Relaxed surfaces of Mo3Zn3N (Fd-3m)

Miller indices refer to the conventional cell with roughly a = 11.2 Å. A slab's termination, or an adsorbate's site, needn't be the most stable one. Unless it was free, the lattice is the bulk crystal's, which may come from another functional.

A (111) slab (24 Mo, 8 N and 24 Zn atoms), relaxed in PBEsol with the first 21 atoms held:
56
Lattice="7.9178 0 0 -3.9589 6.857 0 0 0 26.0554" pbc="T T F"
Zn 0 0 10.946
Zn 3.959 0 10.946
Zn -1.979 3.429 10.946
N 1.979 3.429 10.946
Zn 5.938 1.143 11.776
Mo 0.47 2.557 12.139
Mo 3.489 2.557 12.139
Mo 1.979 5.171 12.139
Zn 1.979 0.401 12.301
Zn -0.642 4.942 12.301
Zn 4.601 4.942 12.301
Mo 4.429 0.272 13.755
Mo 7.447 0.272 13.755
Mo 5.938 2.885 13.755
N 0 2.286 14.179
N 3.959 2.286 14.179
Zn -1.979 5.714 14.179
N 1.979 5.714 14.179
Mo 1.979 1.686 14.603
Mo 0.47 4.3 14.603
Mo 3.489 4.3 14.603
Zn 5.938 1.143 7.362
Mo 0.66 2.667 7.513
Mo 3.299 2.667 7.513
Mo 1.979 4.952 7.513
N 1.979 0.998 7.583
N -0.126 4.644 7.583
N 4.085 4.644 7.583
Mo -1.979 3.918 8.142
Mo -3.535 6.612 8.142
Mo -0.424 6.612 8.142
Zn -0.697 1.883 9.554
Zn 4.656 1.883 9.554
Zn 1.979 6.519 9.554
Mo 1.979 1.71 9.655
Mo 0.491 4.288 9.655
Mo 3.468 4.288 9.655
Zn -1.979 5.714 10.071
Zn -1.979 4.187 16.072
Zn -3.302 6.478 16.072
Zn -0.657 6.478 16.072
Mo -0.403 2.053 16.227
Mo 4.362 2.053 16.227
Mo 1.979 6.179 16.227
Zn 1.979 3.429 16.618
N 5.938 1.143 17.25
Zn 1.979 1.145 17.568
Zn 0.002 4.57 17.568
Zn 3.957 4.57 17.568
Mo 4.519 0.323 18.385
Mo 7.358 0.323 18.385
Mo 5.938 2.782 18.385
Zn -1.979 5.714 18.462
Zn 0.652 2.662 19.097
Zn 3.307 2.662 19.097
Zn 1.979 4.961 19.097

A (111) slab (24 Mo, 8 N and 24 Zn atoms), relaxed in PBEsol with the first 18 atoms held:
56
Lattice="7.9178 0 0 -3.9589 6.857 0 0 0 27.5097" pbc="T T F"
Zn -1.979 4.17 12.401
Zn -3.317 6.486 12.401
Zn -0.642 6.486 12.401
Mo -0.47 2.014 12.563
Mo 4.429 2.014 12.563
Mo 1.979 6.257 12.563
Zn 1.979 3.429 12.925
Zn 1.979 1.143 13.755
N 5.938 1.143 13.755
Zn 0 4.571 13.755
Zn 3.959 4.571 13.755
Zn -1.979 5.714 14.585
Mo 4.429 0.272 14.947
Mo 7.447 0.272 14.947
Mo 5.938 2.885 14.947
Zn 0.642 2.656 15.109
Zn 3.317 2.656 15.109
Zn 1.979 4.973 15.109
Zn 4.075 0.067 7.27
Zn 7.802 0.067 7.27
Zn 5.938 3.295 7.27
Zn 5.938 1.143 8.099
Zn 1.979 0.381 8.484
Zn -0.66 4.952 8.484
Zn 4.619 4.952 8.484
Mo 0.578 2.619 8.632
Mo 3.381 2.619 8.632
Mo 1.979 5.047 8.632
Mo 4.433 0.274 10.12
Mo 7.443 0.274 10.12
Mo 5.938 2.881 10.12
Zn -1.979 5.714 10.45
N 0.001 2.286 10.541
N 3.958 2.286 10.541
N 1.979 5.713 10.541
Mo 1.979 1.668 10.948
Mo 0.455 4.309 10.948
Mo 3.504 4.309 10.948
Mo 1.979 0.57 16.591
Mo -0.496 4.858 16.591
Mo 4.455 4.858 16.591
N 4.016 0.033 16.929
N 7.861 0.033 16.929
N 5.938 3.362 16.929
Zn 1.979 3.429 17.035
Mo -0.463 2.018 17.46
Mo 4.422 2.018 17.46
Mo 1.979 6.249 17.46
Mo -1.979 4.054 18.882
Mo -3.417 6.544 18.882
Mo -0.542 6.544 18.882
Zn 1.979 1.951 19.012
Zn 0.7 4.167 19.012
Zn 3.259 4.167 19.012
Zn 5.938 1.143 19.414
N -1.979 5.714 19.887

A (211) slab (60 Mo, 20 N and 60 Zn atoms), relaxed in PBEsol with the first 52 atoms held:
140
Lattice="7.9178 0 0 0 19.3946 0 0 0 26.0084" pbc="T T F"
Mo 0.47 2.808 10.99
Mo 3.489 2.808 10.99
Mo 0.47 7.657 10.99
Mo 3.489 7.657 10.99
Zn 5.938 1.354 11.12
Zn 0.642 14.284 11.089
Zn 3.317 14.284 11.089
Mo 5.938 9.273 11.318
Mo 5.938 14.122 11.318
Zn 1.979 0.83 11.861
N 1.979 6.465 11.861
Zn 5.938 6.465 11.861
Zn 1.979 12.1 11.861
Zn 1.979 16.162 11.861
N 5.938 16.162 11.861
Mo 5.938 3.656 12.404
Mo 5.938 18.202 12.404
Zn 5.938 11.576 12.603
Zn 0.642 18.041 12.633
Zn 3.317 18.041 12.633
Mo 0.47 5.273 12.733
Mo 3.489 5.273 12.733
Mo 0.47 10.121 12.733
Mo 3.489 10.121 12.733
N 0 3.232 13.004
N 3.959 3.232 13.004
Zn 0 12.93 13.004
Zn 3.959 12.93 13.004
Mo 4.429 1.192 13.276
Mo 7.447 1.192 13.276
Mo 4.429 15.738 13.276
Mo 7.447 15.738 13.276
Zn 4.601 7.819 13.375
Zn 7.276 7.819 13.375
Zn 1.979 14.284 13.405
Mo 1.979 2.808 13.604
Mo 1.979 7.657 13.604
Zn 1.979 0 14.147
N 5.938 0 14.147
Zn 5.938 5.635 14.147
N 1.979 9.697 14.147
Zn 5.938 9.697 14.147
Zn 5.938 13.759 14.147
Mo 1.979 11.738 14.69
Mo 1.979 16.586 14.69
Zn 1.979 5.111 14.889
Zn 4.601 11.576 14.919
Zn 7.276 11.576 14.919
Mo 4.429 3.656 15.018
Mo 7.447 3.656 15.018
Mo 4.429 18.202 15.018
Mo 7.447 18.202 15.018
Zn 5.938 18.829 7.117
Zn 1.979 5.59 7.196
N 1.979 19.106 7.571
Zn 5.938 5.038 7.895
Zn 0.694 11.466 7.937
Zn 3.265 11.466 7.937
Mo 5.938 11.444 8.15
Mo 5.938 16.378 8.182
Mo 0.434 18.142 8.203
Mo 3.525 18.142 8.203
Zn 0.035 6.594 8.254
Zn 3.924 6.594 8.254
Zn 4.58 1.287 8.403
Zn 7.297 1.287 8.403
Mo 0.519 3.755 8.385
Mo 3.44 3.755 8.385
N 0.085 16.106 8.36
N 3.874 16.106 8.36
Zn 1.979 8.096 8.512
Mo 4.565 14.181 8.82
Mo 7.311 14.181 8.82
Mo 4.549 9.383 8.877
Mo 7.328 9.383 8.877
Mo 1.979 1.175 8.989
Mo 1.979 15.686 9.069
Zn 1.979 13.017 9.323
Zn 5.938 3.14 9.48
Zn 5.938 7.262 9.504
N 1.979 3.16 9.613
N 5.938 12.804 9.629
Zn 5.938 18.621 9.58
Mo 1.979 10.141 10.127
Mo 1.979 5.208 10.197
Zn 4.616 5.154 10.308
Zn 7.261 5.154 10.308
Zn 1.979 18.016 10.332
Mo 4.453 16.56 10.401
Mo 7.423 16.56 10.401
Mo 4.378 11.75 10.488
Mo 7.498 11.75 10.488
Zn 0.011 0.047 10.626
Zn 3.948 0.047 10.626
N 3.961 9.709 10.769
N 7.916 9.709 10.769
N 0.001 16.182 15.257
N 3.958 16.182 15.257
Zn 0.079 6.463 15.372
Zn 3.88 6.463 15.372
Zn 5.938 7.804 15.553
Mo 0.514 9.249 15.64
Mo 3.445 9.249 15.64
Mo 0.431 14.152 15.555
Mo 3.528 14.152 15.555
Zn 0.668 1.341 15.697
Zn 3.291 1.341 15.697
Mo 5.938 1.244 15.827
Mo 5.938 15.749 15.846
N 1.979 12.949 16.306
N 5.938 3.307 16.413
Zn 1.979 18.579 16.5
Zn 1.979 3.389 16.575
Zn 5.938 12.799 16.651
Mo 5.938 5.355 16.883
Zn 1.979 7.181 16.895
Mo 5.938 10.078 17.019
Mo 0.576 11.735 17.226
Mo 3.383 11.735 17.226
Mo 0.439 16.549 17.253
Mo 3.52 16.549 17.253
Zn 5.938 18.086 17.252
Mo 4.462 2.773 17.625
Mo 7.415 2.773 17.625
Zn 0.544 5.247 17.634
Zn 3.415 5.247 17.634
Mo 4.571 7.801 17.668
Mo 7.305 7.801 17.668
N 4.04 9.789 17.709
N 7.837 9.789 17.709
Mo 1.979 9.616 17.8
Zn 0.007 19.38 17.776
Zn 3.952 19.38 17.776
Mo 1.979 14.203 17.905
Zn 1.979 1.499 18.121
Zn 4.592 14.174 18.115
Zn 7.285 14.174 18.115
N 1.979 16.089 18.362
Zn 5.938 16.156 18.619
Zn 5.938 1.02 18.856

A (110) slab (36 Mo, 12 N and 36 Zn atoms), relaxed in PBEsol with the first 28 atoms held:
84
Lattice="7.9178 0 0 0 11.1975 0 0 0 25.1195" pbc="T T F"
Zn 1.979 5.145 11.249
Zn 5.938 6.053 11.249
Mo 4.429 1.4 11.421
Mo 7.447 1.4 11.421
Mo 0.47 9.798 11.421
Mo 3.489 9.798 11.421
Zn 1.979 2.799 11.891
N 5.938 2.799 11.891
N 1.979 8.398 11.891
Zn 5.938 8.398 11.891
Mo 4.429 4.199 12.361
Mo 7.447 4.199 12.361
Mo 0.47 6.998 12.361
Mo 3.489 6.998 12.361
Zn 1.979 0.454 12.533
Zn 5.938 10.743 12.533
Zn 0 0 13.871
Zn 3.959 0 13.871
Mo 5.938 2.065 13.871
Zn 0.642 2.345 13.871
Zn 3.317 2.345 13.871
Mo 1.979 4.864 13.871
N 0 5.599 13.871
N 3.959 5.599 13.871
Mo 5.938 6.333 13.871
Zn 4.601 8.852 13.871
Zn 7.276 8.852 13.871
Mo 1.979 9.133 13.871
Zn 1.979 0.451 7.225
N 5.938 2.419 7.21
N 1.979 8.779 7.21
Zn 5.938 10.747 7.225
Mo 4.612 3.845 7.675
Mo 7.265 3.845 7.675
Mo 0.653 7.352 7.675
Mo 3.306 7.352 7.675
Zn 1.979 2.728 7.759
Zn 5.938 8.47 7.759
Zn 1.979 5.109 8.085
Zn 5.938 6.088 8.085
Mo 4.569 1.429 8.488
Mo 7.307 1.429 8.488
Mo 0.611 9.768 8.488
Mo 3.348 9.768 8.488
Zn 0 5.599 9.74
Zn 3.959 5.599 9.74
Mo 1.979 0.727 9.902
Zn 0.692 3.244 9.894
Zn 3.267 3.244 9.894
Mo 5.938 3.58 9.902
Mo 1.979 7.618 9.902
Zn 4.651 7.953 9.894
Zn 7.226 7.953 9.894
Mo 5.938 10.47 9.902
N 0 0 9.967
N 3.959 0 9.967
Zn 1.979 0.485 15.142
Zn 5.938 10.712 15.142
Mo 4.439 4.224 15.391
Mo 7.438 4.224 15.391
Mo 0.48 6.974 15.391
Mo 3.479 6.974 15.391
N 5.938 2.787 15.806
N 1.979 8.411 15.806
Zn 1.979 2.755 15.987
Zn 5.938 8.442 15.987
Mo 4.487 1.378 16.341
Mo 7.389 1.378 16.341
Mo 0.528 9.82 16.341
Mo 3.431 9.82 16.341
Zn 1.979 5.098 16.584
Zn 5.938 6.1 16.584
Mo 5.938 3.664 17.593
Mo 1.979 7.534 17.593
Mo 1.979 0.442 17.675
Mo 5.938 10.756 17.675
N 0 0 17.834
N 3.959 0 17.834
Zn 0 5.599 18.044
Zn 3.959 5.599 18.044
Zn 0.625 3.149 18.079
Zn 3.334 3.149 18.079
Zn 4.584 8.048 18.079
Zn 7.293 8.048 18.079

A (311) slab (48 Mo, 16 N and 48 Zn atoms), relaxed in PBEsol with the first 53 atoms held:
112
Lattice="7.9178 0 0 -3.9589 13.1302 0 0 0 29.0656" pbc="T T F"
Zn 1.979 0.597 11.647
N 5.938 0.597 11.647
Zn 0 7.162 11.647
Zn 3.959 7.162 11.647
Zn -1.979 8.565 11.807
Mo -0.47 4.349 11.869
Mo 4.429 4.349 11.869
Zn 1.979 8.178 12.628
Mo -1.979 11.056 12.671
Mo 0.47 12.705 12.713
Mo 3.489 12.705 12.713
Zn 0.642 2.194 12.902
Zn 3.317 2.194 12.902
Mo 5.938 2.074 13.156
Zn 1.979 4.178 13.335
N 5.938 4.178 13.335
N 0 10.743 13.335
N 3.959 10.743 13.335
Mo 5.938 6.281 13.515
Zn 0.642 6.162 13.768
Zn 3.317 6.162 13.768
Zn 1.979 0.178 14.042
Mo -0.47 8.781 13.958
Mo 4.429 8.781 13.958
Mo 1.979 10.43 14
Mo -0.47 4.006 14.802
Mo 4.429 4.006 14.802
Zn 1.979 12.921 14.864
Zn 0 1.194 15.023
Zn 3.959 1.194 15.023
N -1.979 7.759 15.023
Zn 1.979 7.759 15.023
Zn 1.979 2.597 15.183
Mo -0.47 11.511 15.245
Mo 4.429 11.511 15.245
Zn 5.938 2.21 16.004
Mo 1.979 5.088 16.047
Mo -0.47 6.736 16.089
Mo 4.429 6.736 16.089
Zn 0.642 9.356 16.278
Zn 3.317 9.356 16.278
Mo -1.979 9.236 16.532
N 0 4.775 16.711
N 3.959 4.775 16.711
N -1.979 11.34 16.711
Zn 1.979 11.34 16.711
Mo 1.979 0.313 16.891
Zn 4.601 0.194 17.145
Zn 7.276 0.194 17.145
Mo 0.47 2.813 17.334
Mo 3.489 2.813 17.334
Mo 5.938 4.461 17.376
Zn 1.979 7.34 17.418
Zn 1.979 11.966 7.226
Zn -1.979 11.581 7.988
Zn 4.004 0.027 8.096
Zn 7.872 0.027 8.096
Zn 5.938 1.571 8.076
Mo 0.657 2.925 8.254
Mo 3.302 2.925 8.254
Mo 0.526 10.379 8.727
Mo 3.432 10.379 8.727
Zn 1.979 0.918 9.185
Zn -0.56 7.91 9.185
Zn 4.518 7.91 9.185
Mo 0.697 5.414 9.388
Mo 3.261 5.414 9.388
Mo 5.938 3.642 9.701
Mo 1.979 8.026 9.833
Zn -1.979 9.943 9.81
N 0.072 3.542 10.036
N 3.887 3.542 10.036
N 1.979 10.073 10.066
Mo 1.979 12.175 10.222
Zn 5.938 6.176 10.406
Zn -3.284 12.112 10.354
Zn -0.675 12.112 10.354
Mo 4.441 1.593 10.536
Mo 7.436 1.593 10.536
Mo 1.979 3.188 10.751
Mo 0.415 9.96 11.438
Mo 3.544 9.96 11.438
Zn 1.979 5.762 11.568
Mo -0.486 11.202 18.213
Mo 4.445 11.202 18.213
N 1.979 1.786 18.323
Zn -1.979 6.922 18.275
Zn 0.011 8.298 18.476
Zn 3.948 8.298 18.476
Zn 1.979 9.769 18.521
Zn 5.938 1.723 18.607
Mo 0.45 5.486 18.651
Mo 3.509 5.486 18.651
Zn -1.979 9.331 19.326
Mo 0.572 0.714 19.404
Mo 3.387 0.714 19.404
Mo 1.979 12.281 19.374
Mo 1.979 3.494 19.564
Zn -0.627 3.285 19.838
Zn 4.585 3.285 19.838
Zn 5.938 5.312 20.139
N 1.979 5.445 20.073
N 0.086 11.986 20.142
N 3.872 11.986 20.142
Mo 1.979 7.428 20.176
Mo -1.979 11.743 20.362
Mo 0.428 9.994 20.628
Mo 3.531 9.994 20.628
Zn -0.678 7.377 20.749
Zn 4.637 7.377 20.749
N 1.979 9.058 21.319
Zn -1.979 9.42 21.779

A (331) slab (48 Mo, 16 N and 48 Zn atoms), relaxed in PBEsol with the first 46 atoms held:
112
Lattice="7.9178 0 0 3.9589 17.2565 0 0 0 25.111" pbc="T T F"
Mo 3.489 8.282 10.725
Mo 8.388 8.282 10.725
Zn 8.56 14.998 10.692
Zn 11.234 14.998 10.692
Mo 5.938 14.725 10.757
Mo 4.429 2.617 11.094
Mo 7.447 2.617 11.094
Zn 1.979 4.087 11.23
N 5.938 4.087 11.23
Zn 3.959 12.715 11.23
Zn 7.918 12.715 11.23
Mo 4.429 5.557 11.367
Mo 7.447 5.557 11.367
Mo 9.897 10.705 11.704
Mo 4.429 17.149 11.736
Mo 7.447 17.149 11.736
Zn 4.601 10.433 11.768
Zn 7.276 10.433 11.768
Mo 5.938 7.981 12.346
Zn 1.979 1.952 12.393
Zn 9.897 13.464 12.428
N 3.959 7.266 12.515
N 7.918 7.266 12.515
N 5.938 15.894 12.515
Zn 9.897 15.894 12.515
Zn 5.938 1.068 12.602
Zn 5.938 12.58 12.636
Mo 1.979 6.551 12.683
Mo 5.938 3.826 13.326
Zn 3.317 4.099 13.261
Zn 8.56 4.099 13.261
Mo 4.429 14.64 13.294
Mo 7.447 14.64 13.294
Mo 3.489 8.974 13.663
Mo 8.388 8.974 13.663
Zn 3.959 1.816 13.799
Zn 7.918 1.816 13.799
Zn 5.938 10.445 13.799
N 9.897 10.445 13.799
Mo 3.489 11.915 13.936
Mo 8.388 11.915 13.936
Mo 4.429 6.25 14.305
Mo 7.447 6.25 14.305
Zn 8.56 16.79 14.337
Zn 11.234 16.79 14.337
Mo 5.938 17.063 14.273
Zn 9.897 17.195 7.237
Zn 1.979 1.148 7.295
Zn 4.57 8.642 7.922
Zn 7.306 8.642 7.922
N 5.938 15.206 7.881
Mo 4.675 1.894 8.401
Mo 7.201 1.894 8.401
Mo 1.979 8.333 8.449
Zn 3.968 6.302 8.461
Zn 7.909 6.302 8.461
Zn 9.897 15.126 8.472
Mo 4.618 13.891 8.68
Mo 7.259 13.891 8.68
Mo 4.608 16.465 8.857
Mo 7.268 16.465 8.857
Zn 3.26 4.02 9.013
Zn 8.616 4.02 9.013
Mo 5.938 4.217 9.225
Mo 3.468 10.695 9.331
Mo 8.409 10.695 9.331
Zn 9.897 12.856 9.382
Zn 5.938 11.894 9.732
Mo 1.979 1.666 9.777
Zn 5.938 7.019 9.751
Zn 5.938 9.457 9.876
N 3.938 0.918 10.013
N 7.938 0.918 10.013
Zn 1.979 6.159 9.977
N 9.897 9.539 10.016
Mo 5.938 0.192 10.09
Zn 1.979 2.594 14.907
Mo 9.897 14.364 14.909
N 5.938 4.974 15.023
Zn 5.938 8.335 15.036
N 3.957 13.632 15.057
N 7.919 13.632 15.057
Zn 5.938 1.573 15.174
Zn 1.979 5.038 15.193
Mo 5.938 12.92 15.226
Zn 1.979 7.482 15.265
Mo 4.48 3.711 15.849
Mo 7.396 3.711 15.849
Mo 9.897 10.225 15.855
Zn 4.619 10.409 15.91
Zn 7.257 10.409 15.91
Mo 4.48 15.314 16.186
Mo 7.396 15.314 16.186
N 5.938 16.793 16.297
Mo 0.561 1.032 16.503
Mo 3.398 1.032 16.503
Mo 5.938 6.144 16.615
Zn 3.971 8.088 16.554
Zn 7.906 8.088 16.554
Mo 3.481 12.652 16.806
Mo 8.395 12.652 16.806
Zn 9.897 16.98 16.817
Zn 3.305 5.786 17.205
Zn 8.571 5.786 17.205
N 9.897 11.52 17.308
Mo 1.979 3.142 17.356
Mo 5.938 2.437 17.547
N 3.931 2.7 17.624
N 7.946 2.7 17.624
Zn 9.897 14.704 17.567
Zn 5.938 11.571 17.685
Zn 5.938 13.908 17.832

A (111) slab (48 Mo, 16 N and 48 Zn atoms), relaxed in PBEsol with the first 36 atoms held:
112
Lattice="7.9178 0 0 0 13.714 0 0 0 27.5097" pbc="T T F"
Zn 0.642 1.915 12.401
Zn 3.317 1.915 12.401
Zn 5.938 6.456 12.401
Zn 4.601 8.772 12.401
Zn 7.276 8.772 12.401
Zn 1.979 13.313 12.401
Mo 5.938 1.686 12.563
Mo 4.429 4.3 12.563
Mo 7.447 4.3 12.563
Mo 1.979 8.543 12.563
Mo 0.47 11.157 12.563
Mo 3.489 11.157 12.563
Zn 1.979 5.714 12.925
Zn 5.938 12.571 12.925
Zn 0 0 13.755
Zn 3.959 0 13.755
Zn 1.979 3.429 13.755
N 5.938 3.429 13.755
Zn 0 6.857 13.755
Zn 3.959 6.857 13.755
N 1.979 10.286 13.755
Zn 5.938 10.286 13.755
Zn 1.979 1.143 14.585
Zn 5.938 8 14.585
Mo 4.429 2.557 14.947
Mo 7.447 2.557 14.947
Mo 5.938 5.171 14.947
Mo 0.47 9.414 14.947
Mo 3.489 9.414 14.947
Mo 1.979 12.028 14.947
Zn 5.938 0.401 15.109
Zn 0.642 4.942 15.109
Zn 3.317 4.942 15.109
Zn 1.979 7.258 15.109
Zn 4.601 11.799 15.109
Zn 7.276 11.799 15.109
Zn 5.938 5.55 7.432
Zn 0.713 9.691 7.503
Zn 3.246 9.691 7.503
Zn 1.979 11.945 7.508
N 1.979 5.718 7.65
Zn 5.938 3.241 8.049
Zn 0.662 0.428 8.373
Zn 3.297 0.428 8.373
Zn 4.606 7.418 8.402
Zn 7.27 7.418 8.402
Zn 5.938 9.576 8.352
Zn 1.979 2.638 8.524
Mo 0.473 4.913 8.579
Mo 3.486 4.913 8.579
Mo 1.979 7.43 8.57
Mo 5.938 0.314 8.744
Mo 4.555 11.812 8.664
Mo 7.321 11.812 8.664
Mo 4.408 2.56 10.048
Mo 7.469 2.56 10.048
Mo 0.513 9.422 10.146
Mo 3.446 9.422 10.146
Mo 5.938 5.138 10.154
Mo 1.979 11.918 10.186
Zn 1.979 1.09 10.427
Zn 5.938 8.021 10.418
N 5.938 1.181 10.581
N 3.97 4.543 10.553
N 7.906 4.543 10.553
N 1.979 7.983 10.564
N 4.001 11.428 10.555
N 7.876 11.428 10.555
Mo 0.455 6.574 10.911
Mo 3.504 6.574 10.911
Mo 1.979 3.961 10.951
Mo 5.938 10.784 10.98
Mo 4.407 13.464 10.95
Mo 7.47 13.464 10.95
Mo 0.445 0.273 16.566
Mo 3.514 0.273 16.566
Mo 1.979 2.885 16.572
Mo 4.436 7.119 16.601
Mo 7.44 7.119 16.601
Mo 5.938 9.778 16.559
N 4.011 2.304 16.928
N 7.866 2.304 16.928
N 5.938 5.632 16.911
N 3.986 9.141 16.967
N 7.89 9.141 16.967
N 1.979 12.597 16.968
Zn 1.979 5.721 17.057
Zn 5.938 12.576 17.081
Mo 1.979 8.597 17.332
Mo 0.497 11.127 17.382
Mo 3.462 11.127 17.382
Mo 5.938 1.685 17.497
Mo 4.42 4.302 17.455
Mo 7.456 4.302 17.455
Mo 0.715 1.892 18.778
Mo 3.244 1.892 18.778
Mo 5.938 6.429 18.852
Mo 1.979 13.237 18.889
Zn 0.625 6.305 19.045
Zn 3.334 6.305 19.045
Mo 4.405 8.853 18.972
Mo 7.472 8.853 18.972
Zn 5.938 11.071 19.027
Zn 1.979 4.188 19.062
Zn 4.696 13.472 19.091
Zn 7.181 13.472 19.091
Zn 5.938 3.499 19.418
Zn 1.979 10.223 19.456
N 5.938 8.037 19.89
Zn 1.979 8 20.139
Zn 0.166 11.499 20.17
Zn 3.793 11.499 20.17
